Relaxed structures from a DFT study of these cases:
- bis(cyclopentadienyl)ruthenium adsorbed on a full inhibitor layer of 3-hexyne (bound by hexyne → C6H9* + ½ H2; 2.8 per nm²) on bare TiN(100)
- the reaction RuCp2 → C10H9Ru* + H* (by C-H scission, on the surface's metal atoms; RuCp2 = bis(cyclopentadienyl)ruthenium) at a full inhibitor layer of 3-hexyne (bound by hexyne → C6H9* + ½ H2; 2.8 per nm²) on bare TiN(100)
- the reaction RuCp2 → C10H9Ru* + H* (by C-H scission, with the H going to the surface's N; RuCp2 = bis(cyclopentadienyl)ruthenium) at a full inhibitor layer of 3-hexyne (bound by hexyne → C6H9* + ½ H2; 2.8 per nm²) on bare TiN(100)
- bis(cyclopentadienyl)ruthenium adsorbed on a full inhibitor layer of 3-hexyne (bound by hexyne → C6H9* + ½ H2; 2.8 per nm²), less one molecule per cell, on bare TiN(100)
- the reaction RuCp2 → C10H9Ru* + H* (by C-H scission, with the H going to the surface's N; RuCp2 = bis(cyclopentadienyl)ruthenium) at a full inhibitor layer of 3-hexyne (bound by hexyne → C6H9* + ½ H2; 2.8 per nm²), less one molecule per cell, on bare TiN(100)
- the reaction RuCp2 → C10H9Ru* + H* (by C-H scission, on the surface's metal atoms; RuCp2 = bis(cyclopentadienyl)ruthenium) at a full inhibitor layer of 3-hexyne (bound by hexyne → C6H9* + ½ H2; 2.8 per nm²), less one molecule per cell, on bare TiN(100)

They can include metastable forms and reference structures, such as a clean host or a free molecule. Learned potentials proposed many of the starting structures, and made any amorphous part.

A slab (C40H55N80RuTi80), relaxed in r2SCAN+rVV10 with the first 80 atoms held:
256
Lattice="13.3585 0 0 0 13.3585 0 0 0 27.5" pbc="T T F"
N 0 0 6
N 6.679 0 6
Ti 4.676 0.668 6
Ti 11.355 0.668 6
N 2.672 1.336 6
N 9.351 1.336 6
Ti 0.668 2.004 6
Ti 7.347 2.004 6
N 5.343 2.672 6
N 12.023 2.672 6
Ti 3.34 3.34 6
Ti 10.019 3.34 6
N 1.336 4.008 6
N 8.015 4.008 6
Ti 6.011 4.676 6
Ti 12.691 4.676 6
N 4.008 5.343 6
N 10.687 5.343 6
Ti 2.004 6.011 6
Ti 8.683 6.011 6
N 0 6.679 6
N 6.679 6.679 6
Ti 4.676 7.347 6
Ti 11.355 7.347 6
N 2.672 8.015 6
N 9.351 8.015 6
Ti 0.668 8.683 6
Ti 7.347 8.683 6
N 5.343 9.351 6
N 12.023 9.351 6
Ti 3.34 10.019 6
Ti 10.019 10.019 6
N 1.336 10.687 6
N 8.015 10.687 6
Ti 6.011 11.355 6
Ti 12.691 11.355 6
N 4.008 12.023 6
N 10.687 12.023 6
Ti 2.004 12.691 6
Ti 8.683 12.691 6
Ti 0 0 8.112
Ti 6.679 0 8.112
N 4.676 0.668 8.112
N 11.355 0.668 8.112
Ti 2.672 1.336 8.112
Ti 9.351 1.336 8.112
N 0.668 2.004 8.112
N 7.347 2.004 8.112
Ti 5.343 2.672 8.112
Ti 12.023 2.672 8.112
N 3.34 3.34 8.112
N 10.019 3.34 8.112
Ti 1.336 4.008 8.112
Ti 8.015 4.008 8.112
N 6.011 4.676 8.112
N 12.691 4.676 8.112
Ti 4.008 5.343 8.112
Ti 10.687 5.343 8.112
N 2.004 6.011 8.112
N 8.683 6.011 8.112
Ti 0 6.679 8.112
Ti 6.679 6.679 8.112
N 4.676 7.347 8.112
N 11.355 7.347 8.112
Ti 2.672 8.015 8.112
Ti 9.351 8.015 8.112
N 0.668 8.683 8.112
N 7.347 8.683 8.112
Ti 5.343 9.351 8.112
Ti 12.023 9.351 8.112
N 3.34 10.019 8.112
N 10.019 10.019 8.112
Ti 1.336 10.687 8.112
Ti 8.015 10.687 8.112
N 6.011 11.355 8.112
N 12.691 11.355 8.112
Ti 4.008 12.023 8.112
Ti 10.687 12.023 8.112
N 2.004 12.691 8.112
N 8.683 12.691 8.112
N 13.348 0.004 10.235
Ti 4.708 0.649 10.216
Ti 11.331 0.698 10.239
N 2.675 1.332 10.224
Ti 0.646 2.015 10.21
Ti 7.369 1.98 10.221
N 5.351 2.671 10.23
N 12.024 2.67 10.245
Ti 10.045 3.34 10.238
Ti 3.346 3.353 10.209
N 1.333 4.014 10.235
N 8.017 4.01 10.233
Ti 5.992 4.706 10.206
Ti 12.655 4.668 10.214
N 4.006 5.346 10.247
Ti 2.033 6.024 10.243
Ti 8.696 6.02 10.246
N 0.003 6.682 10.246
Ti 0.663 8.721 10.218
Ti 7.319 8.675 10.238
Ti 10.017 10.012 10.234
N 8.019 10.678 10.247
Ti 6.029 11.346 10.245
Ti 12.705 11.328 10.222
N 4.014 12.015 10.238
N 10.681 12.031 10.246
Ti 1.997 12.661 10.21
Ti 8.652 12.696 10.234
N 6.679 13.353 10.244
N 9.352 1.336 10.253
N 10.68 5.349 10.259
N 6.684 6.676 10.253
Ti 4.681 7.354 10.259
Ti 11.354 7.358 10.25
N 2.667 8.018 10.258
N 9.342 8.018 10.252
N 5.339 9.354 10.261
N 12.02 9.351 10.251
Ti 3.342 10.001 10.254
N 1.345 10.686 10.266
Ti 13.34 0.029 12.214
Ti 2.674 1.333 12.199
Ti 5.347 2.659 12.21
Ti 1.349 3.994 12.219
Ti 8.017 4.024 12.212
Ti 13.324 6.599 12.217
Ti 4.032 12.03 12.239
Ti 10.676 12.051 12.231
N 0.691 2.001 12.338
N 7.338 2.038 12.292
N 3.333 3.312 12.327
N 9.99 3.329 12.314
N 6.026 4.64 12.272
N 12.707 4.69 12.307
Ti 2.749 7.98 12.312
Ti 9.344 7.99 12.268
N 7.343 8.654 12.299
N 3.355 10.029 12.338
N 10.021 10.031 12.337
Ti 8.01 10.68 12.337
N 6.007 11.382 12.33
N 12.697 11.399 12.317
N 2.005 12.711 12.335
N 8.69 12.679 12.345
Ti 6.678 0.001 12.42
N 4.666 0.677 12.363
N 11.356 0.669 12.388
Ti 9.328 1.328 12.36
Ti 12.039 2.694 12.362
Ti 3.999 5.291 12.376
Ti 10.683 5.331 12.437
N 1.994 5.999 12.37
N 8.684 6.002 12.377
Ti 6.616 6.659 12.391
N 11.357 7.344 12.399
N 4.671 7.355 12.386
N 0.651 8.68 12.37
Ti 11.954 9.424 12.409
Ti 5.361 9.381 12.479
Ti 1.36 10.822 12.466
H 0.676 8.697 13.404
H 1.982 0.203 14.499
H 3.285 7.973 14.451
H 3.641 11.734 14.542
C 6.754 0.273 14.632
H 8.358 8.069 14.602
H 9.939 8.931 14.553
C 12.126 9.739 14.573
C 12.505 2.863 14.735
C 11.588 3.694 14.747
H 9.67 4.395 14.656
C 10.694 4.765 14.705
C 4.148 4.89 14.659
C 6.37 6.266 14.744
C 5.661 9.591 14.71
C 1.778 10.663 14.699
H 11.98 11.973 14.746
C 7.88 0.842 14.819
H 7.489 4.412 14.841
C 5.14 5.646 14.8
C 6.851 10.072 14.763
C 8.185 10.196 14.774
C 9.129 1.342 14.87
H 9.247 2.424 14.909
H 1.461 6.077 14.87
C 2.269 8.083 14.865
H 11.168 0.649 15.046
H 3.394 2.961 14.951
C 8.944 8.907 14.996
H 8.663 11.145 15.007
H 1.062 2.084 15.095
H 8.455 5.879 15.103
H 6.397 7.306 15.066
C 1.793 9.332 15.072
H 13.143 0.92 15.235
C 11.896 11.006 15.223
C 2.769 11.684 15.228
H 4.767 0.57 15.254
H 2.233 4.208 15.303
C 7.496 5.413 15.299
C 3.292 3.949 15.421
C 2.192 13.067 15.448
C 10.21 0.531 15.544
C 0.04 1.961 15.463
H 12.097 7.721 15.496
H 9.939 12.834 15.539
C 5.658 0.049 15.621
C 1.722 6.877 15.57
C 11.997 8.781 15.633
H 5.401 12.344 15.608
H 10.355 6.637 15.776
C 10.875 5.689 15.907
H 2.857 0.344 16.037
H 4.745 8.13 15.964
C 4.975 9.201 15.999
H 4.001 9.674 16.026
H 1.245 12.974 15.978
H 11.934 5.895 16.073
H 0.831 7.158 16.13
H 9.091 8.7 16.061
Ru 0.265 10.047 16.188
H 3.224 11.365 16.17
H 2.449 6.453 16.269
H 7.41 5.249 16.38
H 10.333 0.835 16.589
C 11.469 10.802 16.579
H 10.494 5.224 16.823
C 11.533 9.429 16.836
C 3.648 3.846 16.902
C 5.983 0.488 17.044
C 13.357 2.186 16.974
H 4.693 3.551 17.018
H 6.242 1.549 17.074
H 0.287 3.212 17.211
H 6.71 8.981 17.286
C 5.756 9.515 17.269
H 5.977 10.583 17.342
H 11.226 11.571 17.299
H 12.35 2.024 17.36
H 3.023 3.101 17.401
H 3.512 4.803 17.407
H 2.741 9.793 17.36
H 6.838 13.287 17.43
H 0.683 1.507 17.485
H 5.136 0.321 17.715
H 11.32 8.952 17.779
C 1.76 9.985 17.756
H 1.656 12.202 17.905
C 1.19 11.246 18.089
H 1.061 7.935 18.246
H 5.189 9.222 18.156
C 0.884 9 18.289
C 0.169 11.011 19.088
C 13.353 9.662 19.219
H 12.956 11.785 19.581
H 12.61 9.165 19.828

A slab (C40H55N80RuTi80), relaxed in r2SCAN+rVV10 with the first 80 atoms held:
256
Lattice="13.3585 0 0 0 13.3585 0 0 0 27.5" pbc="T T F"
N 0 0 6
N 6.679 0 6
Ti 4.676 0.668 6
Ti 11.355 0.668 6
N 2.672 1.336 6
N 9.351 1.336 6
Ti 0.668 2.004 6
Ti 7.347 2.004 6
N 5.343 2.672 6
N 12.023 2.672 6
Ti 3.34 3.34 6
Ti 10.019 3.34 6
N 1.336 4.008 6
N 8.015 4.008 6
Ti 6.011 4.676 6
Ti 12.691 4.676 6
N 4.008 5.343 6
N 10.687 5.343 6
Ti 2.004 6.011 6
Ti 8.683 6.011 6
N 0 6.679 6
N 6.679 6.679 6
Ti 4.676 7.347 6
Ti 11.355 7.347 6
N 2.672 8.015 6
N 9.351 8.015 6
Ti 0.668 8.683 6
Ti 7.347 8.683 6
N 5.343 9.351 6
N 12.023 9.351 6
Ti 3.34 10.019 6
Ti 10.019 10.019 6
N 1.336 10.687 6
N 8.015 10.687 6
Ti 6.011 11.355 6
Ti 12.691 11.355 6
N 4.008 12.023 6
N 10.687 12.023 6
Ti 2.004 12.691 6
Ti 8.683 12.691 6
Ti 0 0 8.112
Ti 6.679 0 8.112
N 4.676 0.668 8.112
N 11.355 0.668 8.112
Ti 2.672 1.336 8.112
Ti 9.351 1.336 8.112
N 0.668 2.004 8.112
N 7.347 2.004 8.112
Ti 5.343 2.672 8.112
Ti 12.023 2.672 8.112
N 3.34 3.34 8.112
N 10.019 3.34 8.112
Ti 1.336 4.008 8.112
Ti 8.015 4.008 8.112
N 6.011 4.676 8.112
N 12.691 4.676 8.112
Ti 4.008 5.343 8.112
Ti 10.687 5.343 8.112
N 2.004 6.011 8.112
N 8.683 6.011 8.112
Ti 0 6.679 8.112
Ti 6.679 6.679 8.112
N 4.676 7.347 8.112
N 11.355 7.347 8.112
Ti 2.672 8.015 8.112
Ti 9.351 8.015 8.112
N 0.668 8.683 8.112
N 7.347 8.683 8.112
Ti 5.343 9.351 8.112
Ti 12.023 9.351 8.112
N 3.34 10.019 8.112
N 10.019 10.019 8.112
Ti 1.336 10.687 8.112
Ti 8.015 10.687 8.112
N 6.011 11.355 8.112
N 12.691 11.355 8.112
Ti 4.008 12.023 8.112
Ti 10.687 12.023 8.112
N 2.004 12.691 8.112
N 8.683 12.691 8.112
N 13.348 0.004 10.234
Ti 4.707 0.649 10.216
Ti 11.331 0.698 10.239
N 2.674 1.332 10.223
Ti 0.646 2.015 10.21
Ti 7.37 1.98 10.221
N 5.351 2.671 10.23
N 12.024 2.67 10.245
Ti 10.045 3.34 10.238
Ti 3.346 3.353 10.209
N 1.333 4.014 10.235
N 8.017 4.01 10.233
Ti 5.992 4.706 10.207
Ti 12.655 4.668 10.214
N 4.006 5.346 10.247
Ti 2.033 6.023 10.243
Ti 8.696 6.02 10.246
N 0.004 6.682 10.246
Ti 0.663 8.721 10.218
Ti 7.319 8.675 10.238
Ti 10.017 10.012 10.234
N 8.019 10.678 10.248
Ti 6.03 11.347 10.245
Ti 12.705 11.329 10.221
N 4.014 12.015 10.238
N 10.681 12.031 10.246
Ti 1.997 12.661 10.21
Ti 8.652 12.696 10.234
N 6.679 13.353 10.244
N 9.352 1.337 10.253
N 10.68 5.349 10.26
N 6.684 6.676 10.253
Ti 4.682 7.353 10.26
Ti 11.354 7.358 10.25
N 2.667 8.018 10.258
N 9.342 8.018 10.252
N 5.339 9.354 10.261
N 12.02 9.351 10.251
Ti 3.342 10.001 10.254
N 1.345 10.686 10.266
Ti 13.34 0.029 12.215
Ti 2.674 1.333 12.198
Ti 5.347 2.659 12.21
Ti 1.349 3.993 12.219
Ti 8.017 4.025 12.212
Ti 13.324 6.599 12.218
Ti 4.032 12.029 12.239
Ti 10.676 12.051 12.231
N 0.691 2.001 12.338
N 7.338 2.038 12.292
N 3.334 3.312 12.327
N 9.99 3.329 12.315
N 6.026 4.64 12.273
N 12.708 4.689 12.307
Ti 2.748 7.98 12.31
Ti 9.344 7.991 12.269
N 7.342 8.654 12.299
N 3.354 10.028 12.338
N 10.021 10.031 12.337
Ti 8.01 10.68 12.338
N 6.007 11.382 12.33
N 12.697 11.399 12.317
N 2.005 12.711 12.335
N 8.689 12.679 12.346
Ti 6.678 0.001 12.419
N 4.666 0.677 12.362
N 11.356 0.669 12.389
Ti 9.328 1.33 12.362
Ti 12.039 2.694 12.362
Ti 4 5.291 12.375
Ti 10.684 5.331 12.438
N 1.994 5.999 12.37
N 8.684 6.002 12.377
Ti 6.616 6.659 12.391
N 11.357 7.344 12.398
N 4.671 7.355 12.386
N 0.651 8.68 12.371
Ti 11.954 9.424 12.407
Ti 5.36 9.381 12.479
Ti 1.359 10.822 12.466
H 0.677 8.698 13.404
H 1.994 0.204 14.491
H 3.279 7.969 14.451
H 3.642 11.728 14.54
C 6.751 0.28 14.633
H 8.361 8.07 14.597
H 9.94 8.937 14.555
C 12.128 9.734 14.57
C 12.504 2.862 14.734
C 11.59 3.695 14.75
H 9.672 4.396 14.654
C 10.695 4.765 14.708
C 4.148 4.892 14.661
C 6.371 6.266 14.744
C 5.657 9.59 14.711
C 1.775 10.663 14.699
C 7.879 0.845 14.819
H 7.487 4.41 14.836
C 5.141 5.647 14.8
C 6.849 10.07 14.763
C 8.182 10.196 14.775
H 11.97 11.966 14.751
C 9.131 1.338 14.869
H 9.254 2.419 14.918
H 1.445 6.081 14.877
C 2.266 8.082 14.871
H 3.396 2.962 14.954
C 8.943 8.908 14.995
H 8.658 11.145 15.012
H 11.171 0.652 15.052
H 1.061 2.084 15.097
H 8.457 5.875 15.094
H 6.399 7.305 15.069
C 1.791 9.332 15.074
H 4.762 0.592 15.238
H 13.145 0.916 15.22
C 11.89 10.997 15.225
C 2.77 11.682 15.225
H 2.232 4.209 15.297
C 7.498 5.411 15.294
C 3.291 3.951 15.421
C 2.195 13.067 15.441
C 10.207 0.515 15.534
C 0.038 1.955 15.459
H 12.108 7.711 15.484
H 9.943 12.818 15.497
C 5.647 0.069 15.616
C 1.719 6.878 15.577
C 12.001 8.771 15.625
H 5.384 12.365 15.609
H 10.351 6.636 15.782
C 10.871 5.687 15.913
H 2.857 0.343 16.036
H 4.748 8.13 15.97
C 4.972 9.202 16.001
H 3.995 9.67 16.026
H 1.245 12.975 15.964
H 11.929 5.893 16.085
H 0.835 7.16 16.148
H 9.087 8.698 16.06
Ru 0.263 10.046 16.189
H 3.224 11.364 16.168
H 2.452 6.447 16.266
H 7.416 5.247 16.375
H 10.317 0.789 16.59
C 11.461 10.785 16.579
H 10.485 5.22 16.826
C 11.531 9.411 16.829
C 3.641 3.852 16.903
C 5.964 0.518 17.037
C 13.345 2.166 16.971
H 4.685 3.557 17.024
H 6.227 1.578 17.061
H 0.27 3.191 17.219
H 6.706 8.995 17.292
C 5.751 9.525 17.27
H 5.968 10.594 17.338
H 11.209 11.548 17.301
H 12.337 1.996 17.351
H 3.014 3.11 17.403
H 3.505 4.811 17.405
H 2.736 9.784 17.369
H 6.814 13.317 17.435
H 0.672 1.485 17.481
H 5.111 0.36 17.703
H 11.319 8.928 17.77
C 1.756 9.992 17.759
H 1.676 12.211 17.874
C 1.197 11.263 18.068
H 5.183 9.235 18.158
H 1.031 7.957 18.276
C 0.865 9.025 18.3
C 0.167 11.056 19.066
C 13.336 9.711 19.217
H 12.96 11.845 19.542
H 12.584 9.232 19.828

A slab (C34H46N80RuTi80), relaxed in r2SCAN+rVV10 with the first 80 atoms held:
241
Lattice="13.3585 0 0 0 13.3585 0 0 0 27.5" pbc="T T F"
N 0 0 6
N 6.679 0 6
Ti 4.676 0.668 6
Ti 11.355 0.668 6
N 2.672 1.336 6
N 9.351 1.336 6
Ti 0.668 2.004 6
Ti 7.347 2.004 6
N 5.343 2.672 6
N 12.023 2.672 6
Ti 3.34 3.34 6
Ti 10.019 3.34 6
N 1.336 4.008 6
N 8.015 4.008 6
Ti 6.011 4.676 6
Ti 12.691 4.676 6
N 4.008 5.343 6
N 10.687 5.343 6
Ti 2.004 6.011 6
Ti 8.683 6.011 6
N 0 6.679 6
N 6.679 6.679 6
Ti 4.676 7.347 6
Ti 11.355 7.347 6
N 2.672 8.015 6
N 9.351 8.015 6
Ti 0.668 8.683 6
Ti 7.347 8.683 6
N 5.343 9.351 6
N 12.023 9.351 6
Ti 3.34 10.019 6
Ti 10.019 10.019 6
N 1.336 10.687 6
N 8.015 10.687 6
Ti 6.011 11.355 6
Ti 12.691 11.355 6
N 4.008 12.023 6
N 10.687 12.023 6
Ti 2.004 12.691 6
Ti 8.683 12.691 6
Ti 0 0 8.112
Ti 6.679 0 8.112
N 4.676 0.668 8.112
N 11.355 0.668 8.112
Ti 2.672 1.336 8.112
Ti 9.351 1.336 8.112
N 0.668 2.004 8.112
N 7.347 2.004 8.112
Ti 5.343 2.672 8.112
Ti 12.023 2.672 8.112
N 3.34 3.34 8.112
N 10.019 3.34 8.112
Ti 1.336 4.008 8.112
Ti 8.015 4.008 8.112
N 6.011 4.676 8.112
N 12.691 4.676 8.112
Ti 4.008 5.343 8.112
Ti 10.687 5.343 8.112
N 2.004 6.011 8.112
N 8.683 6.011 8.112
Ti 0 6.679 8.112
Ti 6.679 6.679 8.112
N 4.676 7.347 8.112
N 11.355 7.347 8.112
Ti 2.672 8.015 8.112
Ti 9.351 8.015 8.112
N 0.668 8.683 8.112
N 7.347 8.683 8.112
Ti 5.343 9.351 8.112
Ti 12.023 9.351 8.112
N 3.34 10.019 8.112
N 10.019 10.019 8.112
Ti 1.336 10.687 8.112
Ti 8.015 10.687 8.112
N 6.011 11.355 8.112
N 12.691 11.355 8.112
Ti 4.008 12.023 8.112
Ti 10.687 12.023 8.112
N 2.004 12.691 8.112
N 8.683 12.691 8.112
N 6.68 0 10.244
N 13.35 0.004 10.239
Ti 4.7 0.657 10.219
Ti 11.334 0.691 10.244
N 2.674 1.338 10.235
Ti 0.647 2.009 10.221
Ti 7.368 1.985 10.224
N 5.351 2.674 10.238
Ti 10.046 3.34 10.241
Ti 3.347 3.356 10.219
N 1.332 4.011 10.239
N 8.015 4.009 10.243
Ti 5.987 4.706 10.223
Ti 12.662 4.671 10.217
N 4.005 5.349 10.243
Ti 2.032 6.005 10.23
Ti 8.689 6.015 10.247
N 0.006 6.678 10.24
Ti 4.694 7.345 10.239
Ti 11.345 7.326 10.23
N 2.676 8.017 10.242
Ti 0.665 8.695 10.214
Ti 7.316 8.678 10.245
N 12.013 9.348 10.237
Ti 3.369 10.012 10.232
Ti 9.997 10.019 10.237
N 1.344 10.686 10.238
Ti 6.038 11.355 10.237
Ti 12.691 11.357 10.222
N 4.015 12.021 10.24
N 10.68 12.027 10.247
Ti 2 12.686 10.218
Ti 8.662 12.695 10.236
N 9.352 1.336 10.256
N 12.026 2.67 10.253
N 10.679 5.34 10.255
N 6.685 6.678 10.26
N 9.341 8.015 10.251
N 5.344 9.355 10.25
N 8.016 10.68 10.257
Ti 2.67 1.337 12.216
Ti 5.343 2.671 12.225
Ti 1.337 4.013 12.228
Ti 8.017 4.019 12.225
Ti 0.001 6.688 12.225
Ti 2.677 8.018 12.232
Ti 9.353 8.002 12.25
Ti 12.025 9.356 12.224
Ti 1.334 10.685 12.234
Ti 4.009 12.028 12.229
Ti 10.687 12.026 12.237
Ti 0.004 13.355 12.229
N 4.661 0.673 12.349
N 0.69 1.996 12.333
N 7.339 2.035 12.306
N 9.996 3.322 12.332
N 6.019 4.65 12.314
N 12.715 4.701 12.292
N 4.663 7.374 12.333
N 7.355 8.66 12.332
N 6.006 11.386 12.312
N 8.692 12.672 12.334
Ti 6.677 0.013 12.389
N 11.363 0.661 12.383
Ti 9.33 1.328 12.377
Ti 12.044 2.671 12.369
N 3.333 3.325 12.366
Ti 3.99 5.327 12.391
Ti 10.705 5.314 12.412
N 1.99 6.02 12.371
N 8.684 6.002 12.38
Ti 6.634 6.665 12.387
N 11.361 7.35 12.388
N 0.667 8.686 12.37
Ti 5.338 9.371 12.423
N 3.327 10.027 12.38
N 10.03 10.013 12.364
Ti 8.006 10.677 12.358
N 12.689 11.355 12.386
N 2.004 12.693 12.383
C 6.658 0.241 14.647
C 4.004 5.361 14.637
C 5.518 9.626 14.643
C 12.526 2.873 14.69
C 10.805 4.854 14.7
C 7.822 0.704 14.836
C 9.119 1.128 14.813
C 11.654 3.757 14.776
C 5.135 5.899 14.828
C 6.398 6.406 14.824
H 8.868 8.416 14.841
C 6.708 10.054 14.82
C 8.011 10.406 14.848
H 4.384 1.791 14.881
H 9.765 4.578 14.87
H 1.702 8.225 14.916
H 12.406 8.704 14.876
H 2.167 11.915 14.885
H 10.139 12.569 14.933
H 1.133 2.214 15.038
H 9.284 2.192 14.997
H 7.507 4.547 14.967
H 6.483 7.479 15.002
H 10.062 9.722 15.018
H 8.235 11.459 15.016
H 12.838 12.12 14.969
H 4.777 12.649 14.999
H 11.186 0.624 15.136
H 2.512 3.955 15.149
H 13.306 0.963 15.154
H 8.479 6.014 15.191
H 2.018 5.621 15.315
H 12.317 6.249 15.344
H 10.706 6.95 15.27
C 9.055 9.401 15.292
C 10.204 0.218 15.365
C 0.119 2.012 15.41
C 7.514 5.558 15.398
C 2.861 4.94 15.491
C 11.26 6.046 15.527
H 4.118 8.312 15.53
H 3.597 9.972 15.49
C 5.453 13.357 15.498
C 4.474 9.341 15.678
C 4.698 1.293 15.805
C 1.065 8.33 15.781
C 13.021 8.603 15.758
C 1.564 11.942 15.782
C 0.14 12.087 15.825
H 3.801 1.092 16.398
H 5.335 1.989 16.354
H 9.033 9.242 16.377
H 5.75 12.875 16.436
H 10.127 0.098 16.452
H 7.425 5.432 16.483
H 11.15 5.88 16.606
Ru 0.656 10.222 16.772
C 0.071 2.189 16.924
C 3.189 4.879 16.98
C 1.47 8.223 17.146
C 12.557 8.655 17.108
C 4.965 9.523 17.11
C 2.043 11.883 17.126
H 0.242 3.234 17.187
H 3.973 4.144 17.168
H 5.381 10.524 17.246
C 13.102 12.137 17.198
H 12.451 1.9 17.312
H 3.553 5.848 17.329
H 5.759 8.806 17.335
H 0.83 1.572 17.41
H 11.539 8.834 17.419
H 3.074 11.772 17.425
H 2.469 8.016 17.494
H 2.311 4.608 17.571
H 12.092 12.248 17.561
H 4.16 9.389 17.836
C 0.318 8.424 17.965
C 0.919 12.004 18
H 0.296 8.404 19.044
H 0.951 12.003 19.079
